Relaxed structures from a DFT study of Nb(cyclo[CCHCHCHCH])(CO)4 adsorbed on Si-terminated NbSi2(10-12)

They can include metastable forms and reference structures, such as a clean host or a free molecule. Learned potentials proposed many of the starting structures, and made any amorphous part.

A slab (C9H4Nb37O4Si80), relaxed in rev-vdW-DF2 with the first 60 atoms held:
134
Lattice="14.3393 0 0 -1.4309 14.2677 0 0 0 25" pbc="T T F"
Si 10.837 1.617 6
Si 6.56 2.243 6.037
Si -0.275 5.184 6
Si 9.787 5.81 6.037
Si 2.952 8.751 6
Si 13.014 9.377 6.037
Si 6.179 12.318 6
Si 1.902 12.944 6.037
Si 13.782 0.504 6.487
Si 2.67 4.071 6.487
Si 5.897 7.638 6.487
Si 9.124 11.205 6.487
Nb 8.364 0.541 6.881
Si 4.105 1.081 6.863
Nb 11.592 4.108 6.881
Si 7.332 4.648 6.863
Nb 0.479 7.675 6.881
Si 10.559 8.215 6.863
Nb 3.706 11.241 6.881
Si -0.553 11.782 6.863
Nb 0.284 2.986 7.313
Nb 3.511 6.553 7.313
Nb 6.738 10.12 7.313
Nb 9.965 13.687 7.313
Nb 1.702 0.082 7.744
Nb 4.929 3.648 7.744
Nb 8.156 7.215 7.744
Nb 11.384 10.782 7.744
Si 9.119 3.031 7.763
Si 12.346 6.598 7.763
Si 1.234 10.165 7.763
Si 4.461 13.732 7.763
Si 12.238 1.901 8.138
Si 1.126 5.468 8.138
Si 4.353 9.035 8.138
Si 7.58 12.602 8.138
Si 6.803 2.023 8.588
Si 2.526 2.649 8.626
Si 10.03 5.59 8.588
Si 5.753 6.216 8.626
Si 13.257 9.157 8.588
Si 8.981 9.783 8.626
Si 2.145 12.724 8.588
Si 12.208 13.35 8.626
Si 9.748 0.911 9.076
Si 12.975 4.478 9.076
Si 1.863 8.045 9.076
Si 5.09 11.611 9.076
Nb 4.331 0.947 9.47
Si 0.071 1.487 9.451
Nb 7.558 4.514 9.47
Si 3.298 5.054 9.451
Nb 10.785 8.081 9.47
Si 6.525 8.621 9.451
Nb -0.327 11.648 9.47
Si 9.753 12.188 9.451
Nb 10.589 3.393 9.901
Nb -0.523 6.959 9.901
Nb 2.704 10.526 9.901
Nb 5.931 14.093 9.901
Nb 12.009 0.5 10.304
Si 5.063 3.419 10.296
Nb 0.895 4.053 10.295
Si 8.312 7.009 10.348
Si 11.553 10.57 10.317
Nb 7.351 11.195 10.304
Si 0.431 14.127 10.313
Nb 4.13 7.621 10.353
Si 8.237 2.281 10.696
Si 11.466 5.85 10.716
Si 0.343 9.428 10.714
Si 3.56 12.998 10.704
Si 12.829 3.054 11.145
Si 6.013 5.985 11.164
Si 1.731 6.623 11.18
Si 9.234 9.607 11.216
Si 4.96 10.18 11.184
Si 12.413 13.144 11.243
Si 8.164 13.757 11.163
Si 2.712 2.425 11.251
Si 5.682 1.295 11.696
Si 8.948 4.887 11.704
Si 12.152 8.44 11.717
Si 1.055 12.03 11.702
Nb 0.303 1.376 12.028
Nb 9.995 12.127 12.015
Nb 3.536 4.929 12.051
Nb 6.805 8.531 12.066
Si 13.688 5.46 12.162
Si 2.568 9.04 12.199
Si 5.762 12.615 12.201
Si 10.449 1.942 12.27
Nb 3.339 0.195 12.403
Nb 6.543 3.706 12.355
Nb 13.06 10.915 12.37
Nb 9.752 7.37 12.581
Nb 7.941 0.865 12.833
Nb 3.304 11.57 12.847
Si 12.25 0.303 12.945
Si 1.157 3.859 12.918
Nb 11.207 4.511 12.891
Nb 0.076 8.005 12.878
Si 7.545 11.065 12.924
Si 4.504 7.337 13.053
Si 4.184 2.599 13.198
Si 10.75 9.974 13.19
Si -0.46 13.329 13.2
Si 12.994 2.757 13.524
Si 6.547 5.94 13.543
Si 8.79 3.205 13.591
Si 1.831 6.287 13.592
Si 4.884 9.721 13.61
Si 1.026 10.425 13.593
Si 8.281 13.449 13.58
Si 4.244 13.991 13.607
Si 12.166 6.87 13.803
O 8.08 8.184 13.774
C 8.157 6.86 14.051
C 10.694 8.046 14.498
O 10.829 9.363 14.803
C 9.316 3.93 15.245
Nb 9.995 6.27 15.483
H 11.483 3.43 15.634
H 7.322 4.744 15.892
C 10.566 3.907 15.969
C 8.38 4.607 16.106
C 8.785 7.717 16.369
C 11.399 7.239 16.699
O 8.139 8.537 16.856
C 10.394 4.555 17.214
C 9.043 4.989 17.304
O 12.124 7.851 17.352
H 11.158 4.68 17.978
H 8.583 5.474 18.162

A slab (C9H4Nb37O4Si80), relaxed in rev-vdW-DF2 with the first 60 atoms held:
134
Lattice="14.3393 0 0 -1.4309 14.2677 0 0 0 25" pbc="T T F"
Si 10.837 1.617 6
Si 6.56 2.243 6.037
Si -0.275 5.184 6
Si 9.787 5.81 6.037
Si 2.952 8.751 6
Si 13.014 9.377 6.037
Si 6.179 12.318 6
Si 1.902 12.944 6.037
Si 13.782 0.504 6.487
Si 2.67 4.071 6.487
Si 5.897 7.638 6.487
Si 9.124 11.205 6.487
Nb 8.364 0.541 6.881
Si 4.105 1.081 6.863
Nb 11.592 4.108 6.881
Si 7.332 4.648 6.863
Nb 0.479 7.675 6.881
Si 10.559 8.215 6.863
Nb 3.706 11.241 6.881
Si -0.553 11.782 6.863
Nb 0.284 2.986 7.313
Nb 3.511 6.553 7.313
Nb 6.738 10.12 7.313
Nb 9.965 13.687 7.313
Nb 1.702 0.082 7.744
Nb 4.929 3.648 7.744
Nb 8.156 7.215 7.744
Nb 11.384 10.782 7.744
Si 9.119 3.031 7.763
Si 12.346 6.598 7.763
Si 1.234 10.165 7.763
Si 4.461 13.732 7.763
Si 12.238 1.901 8.138
Si 1.126 5.468 8.138
Si 4.353 9.035 8.138
Si 7.58 12.602 8.138
Si 6.803 2.023 8.588
Si 2.526 2.649 8.626
Si 10.03 5.59 8.588
Si 5.753 6.216 8.626
Si 13.257 9.157 8.588
Si 8.981 9.783 8.626
Si 2.145 12.724 8.588
Si 12.208 13.35 8.626
Si 9.748 0.911 9.076
Si 12.975 4.478 9.076
Si 1.863 8.045 9.076
Si 5.09 11.611 9.076
Nb 4.331 0.947 9.47
Si 0.071 1.487 9.451
Nb 7.558 4.514 9.47
Si 3.298 5.054 9.451
Nb 10.785 8.081 9.47
Si 6.525 8.621 9.451
Nb -0.327 11.648 9.47
Si 9.753 12.188 9.451
Nb 10.589 3.393 9.901
Nb -0.523 6.959 9.901
Nb 2.704 10.526 9.901
Nb 5.931 14.093 9.901
Si 5.072 3.422 10.312
Nb 0.901 4.06 10.301
Si 8.296 6.988 10.315
Nb 4.113 7.632 10.303
Si 11.535 10.564 10.32
Nb 7.348 11.196 10.312
Si 0.436 14.133 10.323
Nb 12.019 0.542 10.436
Si 8.18 2.292 10.698
Si 11.473 5.847 10.726
Si 0.336 9.429 10.719
Si 3.558 13.01 10.714
Si 12.49 13.107 11.121
Si 2.744 2.43 11.245
Si 12.886 3.14 11.169
Si 5.946 6.007 11.234
Si 1.731 6.633 11.174
Si 4.948 10.197 11.177
Si 8.189 13.788 11.224
Si 9.15 9.53 11.269
Si 5.68 1.332 11.71
Si 8.948 4.861 11.725
Si 12.158 8.449 11.695
Si 1.066 12.017 11.684
Nb 0.327 1.365 12.021
Nb 3.55 4.953 12.03
Nb 6.753 8.509 12.033
Nb 9.975 12.077 12.021
Si 13.719 5.452 12.135
Si 10.254 1.942 12.156
Si 2.578 9.024 12.216
Si 5.791 12.579 12.212
Nb 3.339 0.202 12.415
Nb 6.549 3.783 12.385
Nb 13.045 10.915 12.39
Nb 9.817 7.276 12.473
Nb 7.917 0.852 12.848
Si 1.248 3.738 12.937
Si 4.373 7.353 12.948
Nb 0.07 8.006 12.877
Nb 3.3 11.573 12.861
Nb 11.295 4.523 12.953
Si 7.613 10.869 12.965
Si 12.387 2.019 13.232
Si 4.193 2.637 13.232
Si 7.435 6.214 13.213
Si 10.68 9.896 13.166
Si -0.463 13.341 13.247
Si 11.384 13.949 13.165
Si 1.707 6.155 13.567
Si 4.913 9.718 13.577
Si 1.027 10.42 13.585
Si 8.017 13.195 13.594
Si 4.23 13.975 13.586
Si 8.724 3.207 13.68
Si 12.145 6.938 13.785
C 10.479 7.982 14.436
C 12.637 4.491 14.566
O 10.665 9.293 14.781
C 9.094 3.89 15.393
O 13.403 4.441 15.45
Nb 9.958 6.168 15.476
H 7.156 4.943 15.833
C 8.538 7.611 15.87
H 11.146 3.179 15.977
C 8.178 4.721 16.13
O 7.782 8.455 16.099
C 10.276 3.784 16.209
C 11.164 7.216 16.782
C 8.818 5.161 17.328
C 10.116 4.564 17.369
O 11.808 7.829 17.519
H 8.367 5.765 18.111
H 10.847 4.677 18.166

A slab (C9H4Nb37O4Si80), relaxed in rev-vdW-DF2 with the first 60 atoms held:
134
Lattice="14.3393 0 0 -1.4309 14.2677 0 0 0 25" pbc="T T F"
Si 10.837 1.617 6
Si 6.56 2.243 6.037
Si -0.275 5.184 6
Si 9.787 5.81 6.037
Si 2.952 8.751 6
Si 13.014 9.377 6.037
Si 6.179 12.318 6
Si 1.902 12.944 6.037
Si 13.782 0.504 6.487
Si 2.67 4.071 6.487
Si 5.897 7.638 6.487
Si 9.124 11.205 6.487
Nb 8.364 0.541 6.881
Si 4.105 1.081 6.863
Nb 11.592 4.108 6.881
Si 7.332 4.648 6.863
Nb 0.479 7.675 6.881
Si 10.559 8.215 6.863
Nb 3.706 11.241 6.881
Si -0.553 11.782 6.863
Nb 0.284 2.986 7.313
Nb 3.511 6.553 7.313
Nb 6.738 10.12 7.313
Nb 9.965 13.687 7.313
Nb 1.702 0.082 7.744
Nb 4.929 3.648 7.744
Nb 8.156 7.215 7.744
Nb 11.384 10.782 7.744
Si 9.119 3.031 7.763
Si 12.346 6.598 7.763
Si 1.234 10.165 7.763
Si 4.461 13.732 7.763
Si 12.238 1.901 8.138
Si 1.126 5.468 8.138
Si 4.353 9.035 8.138
Si 7.58 12.602 8.138
Si 6.803 2.023 8.588
Si 2.526 2.649 8.626
Si 10.03 5.59 8.588
Si 5.753 6.216 8.626
Si 13.257 9.157 8.588
Si 8.981 9.783 8.626
Si 2.145 12.724 8.588
Si 12.208 13.35 8.626
Si 9.748 0.911 9.076
Si 12.975 4.478 9.076
Si 1.863 8.045 9.076
Si 5.09 11.611 9.076
Nb 4.331 0.947 9.47
Si 0.071 1.487 9.451
Nb 7.558 4.514 9.47
Si 3.298 5.054 9.451
Nb 10.785 8.081 9.47
Si 6.525 8.621 9.451
Nb -0.327 11.648 9.47
Si 9.753 12.188 9.451
Nb 10.589 3.393 9.901
Nb -0.523 6.959 9.901
Nb 2.704 10.526 9.901
Nb 5.931 14.093 9.901
Nb 12.006 0.5 10.309
Si 5.055 3.413 10.294
Nb 0.893 4.051 10.296
Si 8.334 7.02 10.342
Nb 4.127 7.622 10.34
Si 11.548 10.583 10.318
Nb 7.355 11.19 10.302
Si 0.428 14.126 10.315
Si 8.233 2.28 10.698
Si 11.471 5.844 10.711
Si 0.347 9.439 10.689
Si 3.561 12.998 10.701
Si 5.986 5.968 11.106
Si 1.724 6.593 11.148
Si 12.835 3.067 11.154
Si 9.217 9.569 11.229
Si 4.958 10.169 11.162
Si 12.408 13.14 11.244
Si 8.167 13.757 11.169
Si 2.71 2.429 11.261
Si 5.687 1.302 11.697
Si 8.959 4.881 11.714
Si 12.147 8.473 11.699
Si 1.053 12.031 11.701
Nb 0.304 1.373 12.023
Nb 3.541 4.933 12.042
Nb 9.977 12.102 12.031
Nb 6.813 8.499 12.091
Si 13.688 5.418 12.157
Si 2.565 9.078 12.21
Si 5.765 12.628 12.202
Si 10.447 1.935 12.255
Nb 6.53 3.716 12.342
Nb 3.343 0.197 12.401
Nb 13.063 10.911 12.38
Nb 9.744 7.355 12.632
Nb 7.947 0.869 12.848
Nb 0.091 8.04 12.815
Si 1.195 3.872 12.933
Nb 11.207 4.473 12.903
Si 7.516 11.052 12.918
Nb 3.305 11.589 12.851
Si 12.252 0.251 12.95
Si 4.372 7.45 13.042
Si 4.195 2.6 13.205
Si 10.755 9.935 13.192
Si -0.465 13.338 13.203
Si 12.908 2.633 13.529
Si 6.271 5.978 13.517
Si 8.763 3.226 13.59
Si 1.986 6.487 13.57
Si 12.256 6.873 13.59
C 7.832 6.98 13.576
Si 5.003 9.858 13.604
Si 1.032 10.445 13.607
Si 8.228 13.404 13.59
Si 4.238 14.006 13.612
O 8.062 8.234 13.916
C 10.664 7.968 14.689
O 10.745 9.272 14.839
C 9.446 4.045 15.17
H 7.694 5.394 15.617
Nb 10.725 6.09 15.579
H 11.308 2.946 15.793
C 8.629 4.955 15.95
C 12.733 5.728 15.94
C 10.535 3.67 16.035
O -0.52 5.445 16.226
C 10.961 7.553 17.015
C 9.211 5.141 17.218
C 10.418 4.374 17.267
O 11.092 8.413 17.775
H 8.805 5.748 18.024
H 11.089 4.285 18.117
